Relaxed structures from a DFT study of a single Ru adatom on Ru(0001) under 1.5% of biaxial tension

They can include metastable forms and reference structures, such as a clean host or a free molecule. Learned potentials proposed many of the starting structures, and made any amorphous part.

A clean slab (Ru64), relaxed in r2SCAN+rVV10 with the first 32 atoms held:
64
Lattice="10.9482 0 0 5.4741 9.4814 0 0 0 21.9" pbc="T T F"
Ru 0 0 2
Ru 2.737 0 2
Ru 5.474 0 2
Ru 8.211 0 2
Ru 1.369 2.37 2
Ru 4.106 2.37 2
Ru 6.843 2.37 2
Ru 9.58 2.37 2
Ru 2.737 4.741 2
Ru 5.474 4.741 2
Ru 8.211 4.741 2
Ru 10.948 4.741 2
Ru 4.106 7.111 2
Ru 6.843 7.111 2
Ru 9.58 7.111 2
Ru 12.317 7.111 2
Ru 2.737 1.58 4.127
Ru 5.474 1.58 4.127
Ru 8.211 1.58 4.127
Ru 10.948 1.58 4.127
Ru 4.106 3.951 4.127
Ru 6.843 3.951 4.127
Ru 9.58 3.951 4.127
Ru 12.317 3.951 4.127
Ru 5.474 6.321 4.127
Ru 8.211 6.321 4.127
Ru 10.948 6.321 4.127
Ru 13.685 6.321 4.127
Ru 6.843 8.691 4.127
Ru 9.58 8.691 4.127
Ru 12.317 8.691 4.127
Ru 15.054 8.691 4.127
Ru 0 0 6.232
Ru 2.737 0 6.232
Ru 5.474 0 6.232
Ru 8.211 0 6.232
Ru 1.369 2.37 6.232
Ru 4.106 2.37 6.232
Ru 6.843 2.37 6.232
Ru 9.58 2.37 6.232
Ru 2.737 4.741 6.232
Ru 5.474 4.741 6.232
Ru 8.211 4.741 6.232
Ru 10.948 4.741 6.232
Ru 4.106 7.111 6.232
Ru 6.843 7.111 6.232
Ru 9.58 7.111 6.232
Ru 12.317 7.111 6.232
Ru 2.737 1.58 8.267
Ru 5.474 1.58 8.267
Ru 8.211 1.58 8.267
Ru 10.948 1.58 8.267
Ru 4.106 3.951 8.267
Ru 6.843 3.951 8.267
Ru 9.58 3.951 8.267
Ru 12.317 3.951 8.267
Ru 5.474 6.321 8.267
Ru 8.211 6.321 8.267
Ru 10.948 6.321 8.267
Ru 13.685 6.321 8.267
Ru 6.843 8.691 8.267
Ru 9.58 8.691 8.267
Ru 12.317 8.691 8.267
Ru 15.054 8.691 8.267

A clean slab (Ru64), relaxed in PBEsol with the first 32 atoms held:
64
Lattice="10.9259 0 0 5.4629 9.4621 0 0 0 21.8553" pbc="T T F"
Ru 0 0 1.996
Ru 2.731 0 1.996
Ru 5.463 0 1.996
Ru 8.194 0 1.996
Ru 1.366 2.365 1.996
Ru 4.097 2.365 1.996
Ru 6.829 2.365 1.996
Ru 9.56 2.365 1.996
Ru 2.731 4.731 1.996
Ru 5.463 4.731 1.996
Ru 8.194 4.731 1.996
Ru 10.926 4.731 1.996
Ru 4.097 7.097 1.996
Ru 6.829 7.097 1.996
Ru 9.56 7.097 1.996
Ru 12.292 7.097 1.996
Ru 2.731 1.577 4.118
Ru 5.463 1.577 4.118
Ru 8.194 1.577 4.118
Ru 10.926 1.577 4.118
Ru 4.097 3.943 4.118
Ru 6.829 3.943 4.118
Ru 9.56 3.943 4.118
Ru 12.292 3.943 4.118
Ru 5.463 6.308 4.118
Ru 8.194 6.308 4.118
Ru 10.926 6.308 4.118
Ru 13.657 6.308 4.118
Ru 6.829 8.674 4.118
Ru 9.56 8.674 4.118
Ru 12.292 8.674 4.118
Ru 15.023 8.674 4.118
Ru 0 0 6.219
Ru 2.731 0 6.219
Ru 5.463 0 6.219
Ru 8.194 0 6.219
Ru 1.366 2.365 6.219
Ru 4.097 2.365 6.219
Ru 6.829 2.365 6.219
Ru 9.56 2.365 6.219
Ru 2.731 4.731 6.219
Ru 5.463 4.731 6.219
Ru 8.194 4.731 6.219
Ru 10.926 4.731 6.219
Ru 4.097 7.097 6.219
Ru 6.829 7.097 6.219
Ru 9.56 7.097 6.219
Ru 12.292 7.097 6.219
Ru 2.731 1.577 8.252
Ru 5.463 1.577 8.252
Ru 8.194 1.577 8.252
Ru 10.926 1.577 8.252
Ru 4.097 3.943 8.252
Ru 6.829 3.943 8.252
Ru 9.56 3.943 8.252
Ru 12.292 3.943 8.252
Ru 5.463 6.308 8.252
Ru 8.194 6.308 8.252
Ru 10.926 6.308 8.252
Ru 13.657 6.308 8.252
Ru 6.829 8.674 8.252
Ru 9.56 8.674 8.252
Ru 12.292 8.674 8.252
Ru 15.023 8.674 8.252

A clean slab (Ru64), relaxed in RPBE with the first 32 atoms held:
64
Lattice="11.1017 0 0 5.5508 9.6143 0 0 0 22.207" pbc="T T F"
Ru 0 0 2.028
Ru 2.775 0 2.028
Ru 5.551 0 2.028
Ru 8.326 0 2.028
Ru 1.388 2.404 2.028
Ru 4.163 2.404 2.028
Ru 6.938 2.404 2.028
Ru 9.714 2.404 2.028
Ru 2.775 4.807 2.028
Ru 5.551 4.807 2.028
Ru 8.326 4.807 2.028
Ru 11.102 4.807 2.028
Ru 4.163 7.211 2.028
Ru 6.939 7.211 2.028
Ru 9.714 7.211 2.028
Ru 12.489 7.211 2.028
Ru 2.775 1.602 4.184
Ru 5.551 1.602 4.184
Ru 8.326 1.602 4.184
Ru 11.102 1.602 4.184
Ru 4.163 4.006 4.184
Ru 6.938 4.006 4.184
Ru 9.714 4.006 4.184
Ru 12.489 4.006 4.184
Ru 5.551 6.41 4.184
Ru 8.326 6.41 4.184
Ru 11.102 6.41 4.184
Ru 13.877 6.41 4.184
Ru 6.939 8.813 4.184
Ru 9.714 8.813 4.184
Ru 12.489 8.813 4.184
Ru 15.265 8.813 4.184
Ru 0 0 6.319
Ru 2.775 0 6.319
Ru 5.551 0 6.319
Ru 8.326 0 6.319
Ru 1.388 2.404 6.319
Ru 4.163 2.404 6.319
Ru 6.938 2.404 6.319
Ru 9.714 2.404 6.319
Ru 2.775 4.807 6.319
Ru 5.551 4.807 6.319
Ru 8.326 4.807 6.319
Ru 11.102 4.807 6.319
Ru 4.163 7.211 6.319
Ru 6.939 7.211 6.319
Ru 9.714 7.211 6.319
Ru 12.489 7.211 6.319
Ru 2.775 1.602 8.38
Ru 5.551 1.602 8.38
Ru 8.326 1.602 8.38
Ru 11.102 1.602 8.38
Ru 4.163 4.006 8.38
Ru 6.938 4.006 8.38
Ru 9.714 4.006 8.38
Ru 12.489 4.006 8.38
Ru 5.551 6.41 8.38
Ru 8.326 6.41 8.38
Ru 11.102 6.41 8.38
Ru 13.877 6.41 8.38
Ru 6.939 8.813 8.38
Ru 9.714 8.813 8.38
Ru 12.489 8.813 8.38
Ru 15.265 8.813 8.38
